Relaxed point defects in Ti6Rh7Ga16 (Fm-3m)

Each is one defect in a periodic cell, named by the atoms that it adds and removes. Nearby atoms may have rearranged, and its site needn't be the most stable one. Unless it was free, the lattice is the bulk crystal's, which may come from another functional.

One interstitial H atom (Ga16HRh7Ti6), relaxed in r2SCAN with the lattice free:
30
Lattice="-6.037 -0.0003 6.0312 0.0003 6.037 6.0312 0.0003 6.037 -6.0312" pbc="T T T"
Rh -2.979 6.011 -2.972
Ga -1.805 4.17 -1.793
Ga -1.803 7.85 -1.793
Rh -2.981 2.991 0.048
Rh -5.991 6.001 0.048
Ti -2.177 6.01 0.048
Rh -2.981 9.028 0.048
Ga -1.436 1.446 1.515
Ga -4.523 4.533 1.524
Ga -4.522 7.483 1.519
Ga -1.436 10.569 1.519
Ga -1.805 4.17 1.889
Ga -1.803 7.85 1.888
Rh -6.001 2.989 3.068
Rh -2.979 6.011 3.068
Rh -6.001 9.026 3.059
Ti -6.001 6.011 3.857
Ga -4.159 4.169 4.239
Ga -4.159 7.852 4.238
Ga -4.522 1.446 4.608
Ga -1.436 4.532 4.608
Ga -1.436 7.483 4.611
Ga -4.523 10.57 4.603
Ti -6.001 3.808 6.079
H -5.995 6.005 6.079
Ti -3.798 6.011 6.079
Ti -6 8.224 6.079
Ga -4.159 4.169 7.919
Ga -4.159 7.852 7.92
Ti -6.001 6.011 8.3

One interstitial He atom (Ga16HeRh7Ti6, net moment 1.4 μB), relaxed in r2SCAN with the lattice free:
30
Lattice="6.017 0 -6.1432 -6.017 -6.017 0 -6.017 6.017 0" pbc="T T T"
Ti 0.023 0.021 -6.13
Rh -2.985 -2.987 -5.993
Ti 0.023 -2.844 -6.039
Ti -2.842 0.021 -6.039
Ti 2.889 0.021 -6.039
Ti 0.023 2.887 -6.039
Rh -2.985 3.03 -5.993
Rh -5.994 0.021 -5.9
Ga -1.531 -4.441 -4.444
Ga -4.439 -1.533 -4.444
Ga -4.439 1.576 -4.444
Ga -1.531 4.484 -4.444
Ga -1.536 -1.539 -4.287
Ga 1.583 -1.539 -4.287
Ga -1.536 1.581 -4.287
Ga 1.583 1.581 -4.287
Rh -5.994 -2.943 -2.954
Rh -8.957 0.021 -2.954
Rh -3.03 0.021 -2.954
He 0.023 0.021 -3.006
Rh -5.994 2.985 -2.954
Ti -5.994 0.021 -2.722
Ga -7.707 -1.692 -1.58
Ga -4.28 -1.692 -1.58
Ga -7.707 1.734 -1.58
Ga -4.28 1.734 -1.58
Ga -4.521 -4.523 -1.492
Ga -1.45 -1.452 -1.492
Ga -1.45 1.494 -1.492
Ga -4.521 4.565 -1.492

One Ti vacancy (Ga32Rh14Ti11), relaxed in r2SCAN:
57
Lattice="6.0355 0 6.0355 0 -6.0355 -6.0355 18.1066 18.1066 12.0711" pbc="T T T"
Ga 1.587 -4.61 -4.55
Ga 4.39 -4.509 -1.527
Ga 4.41 -1.451 -1.459
Ga 1.587 -1.486 -1.426
Rh 3.045 -3.022 -0.031
Ti 6.016 -3.045 0.003
Rh 9.021 3 0.012
Ga 4.318 -1.471 1.471
Ga 4.41 1.459 1.451
Ga 7.677 -1.607 1.607
Ga 7.653 1.619 1.65
Ga 10.3 4.223 1.813
Ti 12.077 6.088 2.318
Rh 5.997 -2.873 2.873
Rh 3.045 0.031 3.022
Ti 6.016 -0.003 3.045
Rh 9.057 -0.002 2.982
Rh 9.021 6.023 3.036
Rh 6.057 2.947 3.089
Rh 12.063 2.913 3.123
Ga 7.653 4.386 4.417
Ga 10.546 4.478 4.41
Ga 10.637 7.556 4.515
Ga 10.408 1.43 4.606
Ga 7.713 1.476 4.56
Ga 13.564 4.63 4.566
Ga 13.475 7.455 4.616
Rh 6.015 0.062 5.974
Ti 12.058 2.996 6.042
Rh 9.057 3.054 6.038
Rh 15.025 9.036 6.017
Ti 12.077 9.753 5.983
Ti 9.114 6.009 6.062
Rh 11.848 5.893 6.179
Ga 13.564 7.505 7.441
Ga 13.669 4.53 7.541
Ga 16.619 10.636 7.471
Ga 10.546 7.661 7.593
Ga 10.457 4.315 7.756
Ga 16.245 7.892 7.863
Ga 13.855 10.214 7.892
Ti 12.058 6.029 9.075
Rh 18.082 9.052 9.055
Rh 15.025 12.09 9.07
Ti 18.088 12.067 9.62
Ga 16.245 10.244 10.214
Ga 19.93 10.245 10.178
Ga 16.307 13.946 10.196
Ga 19.839 13.957 10.185
Ga 13.73 7.632 10.474
Ti 16.205 12.102 12.04
Ti 19.995 12.091 12.052
Ti 18.088 14.522 12.076
Ga 19.587 16.665 13.513
Ga 22.572 13.5 13.587
Ga 19.93 13.964 13.897
Ga 22.572 16.591 16.677

One Rh vacancy (Ga32Rh13Ti12), relaxed in r2SCAN:
57
Lattice="6.0355 0 6.0355 0 -6.0355 -6.0355 18.1066 18.1066 12.0711" pbc="T T T"
Ga 1.415 -4.62 -4.59
Rh 0 -3.018 -3.018
Ga 4.193 -1.843 -1.842
Ga 4.59 -4.62 -1.415
Ga 1.415 -1.446 -1.415
Rh 3.018 -3.018 0
Ti 6.031 -2.216 0.005
Ti 3.819 -0.005 0.005
Ga 4.187 -1.849 1.849
Ga 7.877 -1.843 1.843
Ga 4.193 1.842 1.843
Ga 7.868 1.832 1.832
Ga 10.247 4.212 1.824
Ti 6.031 -0.005 2.216
Ti 12.078 6.042 2.243
Rh 3.018 0 3.018
Rh 9.053 6.036 3.018
Rh 8.992 -0.001 3.079
Rh 6.034 2.957 3.079
Ga 10.239 1.832 4.203
Ga 7.868 4.204 4.203
Ga 13.563 4.57 4.544
Ga 10.606 7.527 4.544
Ga 13.559 7.523 4.548
Ga 7.454 1.418 4.617
Ga 10.579 4.544 4.57
Ti 12.064 2.243 6.042
Rh 8.992 2.957 6.037
Ti 8.279 6.029 6.042
Rh 12.071 6.036 6.036
Ti 15.863 6.042 6.029
Rh 9.053 9.053 6.036
Rh 15.15 9.115 6.034
Ti 12.078 9.828 6.029
Ga 10.583 4.548 7.523
Ga 13.536 4.544 7.527
Ga 10.579 7.501 7.527
Ga 13.563 7.527 7.501
Ga 16.689 10.653 7.454
Ga 16.274 7.867 7.868
Ga 13.903 10.239 7.868
Rh 18.108 9.115 8.992
Rh 15.15 12.073 8.992
Rh 12.071 9.053 9.053
Ti 12.064 6.029 9.828
Ti 18.112 12.076 9.855
Ga 13.895 7.859 10.247
Ga 16.274 10.239 10.239
Ga 19.949 10.229 10.228
Ga 16.265 13.914 10.228
Ga 19.955 13.92 10.222
Ti 20.323 12.076 12.066
Ti 18.112 14.288 12.066
Ga 22.727 13.517 13.487
Ga 19.553 16.691 13.487
Ga 19.949 13.914 13.913
Ga 22.727 16.691 16.661

One Ga vacancy (Ga31Rh14Ti12), relaxed in r2SCAN:
57
Lattice="6.0355 0 6.0355 0 -6.0355 -6.0355 18.1066 18.1066 12.0711" pbc="T T T"
Rh 1.354 -4.683 -4.636
Ti 6.023 -0.013 -1.922
Ga 4.182 -1.854 -1.784
Ga 4.572 -4.599 -1.388
Ga 1.437 -1.464 -1.388
Ti 6.074 -2.464 0.024
Ti 3.572 0.038 0.024
Ga 4.118 -1.918 1.778
Ga 7.86 1.823 1.841
Ga 10.257 4.22 1.826
Ga 7.89 -1.994 1.866
Ti 6.006 -0.03 1.905
Ga 4.043 1.853 1.866
Ti 12.056 6.02 2.384
Rh 12.063 2.965 3.039
Rh 9.002 6.027 3.039
Rh 8.946 -0.042 3.088
Rh 5.994 2.909 3.088
Ga 10.193 1.813 4.185
Ga 7.849 4.156 4.185
Ga 13.536 7.499 4.427
Ga 10.616 4.579 4.512
Ga 13.596 4.56 4.501
Ga 10.596 7.56 4.501
Ga 7.473 1.437 4.814
Rh 12.101 6.065 5.92
Rh 9.182 3.145 5.999
Ti 15.808 6.025 6.025
Rh 14.947 8.911 6.033
Ti 12.061 9.772 6.025
Ti 12.014 2.323 6.082
Ti 8.36 5.978 6.082
Ga 16.6 10.563 7.356
Ga 13.513 4.548 7.513
Ga 10.584 7.476 7.513
Ga 10.646 4.609 7.566
Ga 13.488 7.451 7.561
Ga 16.284 7.827 7.837
Ga 13.864 10.248 7.837
Rh 18.096 9.172 8.886
Rh 15.209 12.059 8.886
Ti 18.118 12.082 9.626
Ga 19.947 13.91 10.024
Ga 19.919 10.209 10.212
Ga 16.294 10.258 10.22
Ga 16.245 13.883 10.212
Ga 13.889 7.853 10.308
Ti 20.341 12.087 12.005
Ti 18.123 14.304 12.005
Rh 21.049 15.012 12.026
Rh 15.101 9.065 12.076
Ga 22.902 13.498 13.486
Ga 19.535 16.866 13.486
Ga 19.922 13.885 13.882
Rh 24.06 15.262 15.206
Rh 21.298 18.024 15.206
Ga 22.677 16.64 16.808
